Relaxed surfaces of GeNi5Te2 (I4/mmm)

Miller indices refer to the conventional cell with roughly a = 3.7 Å, c = 19.6 Å. A slab's termination, or an adsorbate's site, needn't be the most stable one. Unless it was free, the lattice is the bulk crystal's, which may come from another functional.

A (001) slab (GeNi5Te2), relaxed in r2SCAN:
8
Lattice="3.6403 0 0 0 3.6403 0 0 0 20.982" pbc="T T F"
Te 0 0 7.119
Ni 1.82 0 8.819
Ni 0 1.82 8.819
Ni 0 0 10.491
Ge 1.82 1.82 10.491
Ni 1.82 0 12.163
Ni 0 1.82 12.163
Te 0 0 13.863

A (001) slab with O added as an adsorbate (Ge2Ni10OTe4), relaxed in r2SCAN with the first 10 atoms held:
17
Lattice="3.6403 3.6403 0 -3.6403 3.6403 0 0 0 20.982" pbc="T T F"
Te 0 0 5.869
Te 0 3.64 5.869
Ni 0 1.82 7.569
Ni -1.82 3.64 7.569
Ni 1.82 3.64 7.569
Ni 0 5.46 7.569
Ni 0 0 9.241
Ge -1.82 1.82 9.241
Ge 1.82 1.82 9.241
Ni 0 3.64 9.241
Ni -1.82 3.64 10.841
Ni 1.82 3.64 10.82
Ni 0 1.82 11.009
Ni 0 5.46 11.009
Te -3.607 3.64 12.704
Te -0.034 3.64 12.704
O -1.82 3.64 13.704

A (001) slab with O added as an adsorbate (Ge2Ni10OTe4), relaxed in r2SCAN with the first 10 atoms held:
17
Lattice="3.6403 3.6403 0 -3.6403 3.6403 0 0 0 20.982" pbc="T T F"
Te 0 0 5.869
Te 0 3.64 5.869
Ni 0 1.82 7.569
Ni -1.82 3.64 7.569
Ni 1.82 3.64 7.569
Ni 0 5.46 7.569
Ni 0 0 9.241
Ge -1.82 1.82 9.241
Ge 1.82 1.82 9.241
Ni 0 3.64 9.241
Ni 0 1.849 10.935
Ni -1.791 3.64 10.937
Ni 1.791 3.64 10.935
Ni 0 5.431 10.935
Te 3.639 3.64 12.525
Te 0 3.64 12.678
O 3.634 3.64 14.341

A (001) slab with O2H added as an adsorbate (Ge2HNi10O2Te4), relaxed in r2SCAN with the first 10 atoms held:
19
Lattice="3.6403 3.6403 0 -3.6403 3.6403 0 0 0 20.982" pbc="T T F"
Te 0 0 5.869
Te 0 3.64 5.869
Ni 0 1.82 7.569
Ni -1.82 3.64 7.569
Ni 1.82 3.64 7.569
Ni 0 5.46 7.569
Ni 0 0 9.241
Ge -1.82 1.82 9.241
Ge 1.82 1.82 9.241
Ni 0 3.64 9.241
Ni 0.008 1.84 10.908
Ni 1.804 3.637 10.897
Ni -1.81 3.653 10.946
Ni -0.014 5.453 10.942
Te -0.02 0.027 12.605
Te -0.021 3.667 12.692
O -1.526 5.04 13.894
O -1.417 4.836 15.299
H -0.932 5.626 15.581

A (001) slab with O2H added as an adsorbate (Ge2HNi10O2Te4), relaxed in r2SCAN with the first 10 atoms held:
19
Lattice="3.6403 3.6403 0 -3.6403 3.6403 0 0 0 20.982" pbc="T T F"
Te 0 0 5.869
Te 0 3.64 5.869
Ni 0 1.82 7.569
Ni -1.82 3.64 7.569
Ni 1.82 3.64 7.569
Ni 0 5.46 7.569
Ni 0 0 9.241
Ge -1.82 1.82 9.241
Ge 1.82 1.82 9.241
Ni 0 3.64 9.241
Ni 1.805 3.633 10.86
Ni -0.01 5.444 10.909
Ni -0.027 1.831 10.957
Ni -1.816 3.633 10.955
Te 3.603 3.63 12.593
Te -0.009 3.618 12.679
O -1.216 3.145 14.56
O -1.866 1.884 14.658
H -1.27 1.398 15.248
